Relaxed surfaces of ScSbS3 (P21/m)

Miller indices refer to the conventional cell with roughly a = 6.8 Å, b = 3.8 Å, c = 9.9 Å, beta = 90.4°. A slab's termination, or an adsorbate's site, needn't be the most stable one. Unless it was free, the lattice is the bulk crystal's, which may come from another functional.

A (001) slab (18 S, 6 Sb and 6 Sc atoms), relaxed in r2SCAN+rVV10 with the first 10 atoms held:
30
Lattice="3.7446 0 0 0 6.814 0 0 0 39.2483" pbc="T T F"
S 0.936 0.576 16.621
S 2.808 4.001 16.562
Sb 0.936 2.779 17.814
Sc 2.808 6.27 17.999
S 0.936 5.267 19.508
S 2.808 1.352 19.74
Sc 0.936 0.349 21.249
Sb 2.808 3.84 21.435
S 2.808 6.042 22.628
S 0.936 2.618 22.687
S 2.808 4.096 7.432
S 0.936 0.667 7.502
Sb 0.936 2.874 8.683
Sc 2.808 6.364 8.885
S 0.936 5.36 10.39
S 2.808 1.449 10.621
Sc 0.936 0.445 12.13
Sb 2.808 3.935 12.319
S 2.808 6.139 13.509
S 0.936 2.713 13.57
S 0.936 0.48 25.739
S 2.808 3.906 25.678
Sb 0.936 2.684 26.93
Sc 2.808 6.174 27.118
S 0.936 5.17 28.627
S 2.808 1.259 28.858
Sc 0.936 0.255 30.363
Sb 2.808 3.745 30.565
S 2.808 5.952 31.746
S 0.936 2.523 31.817
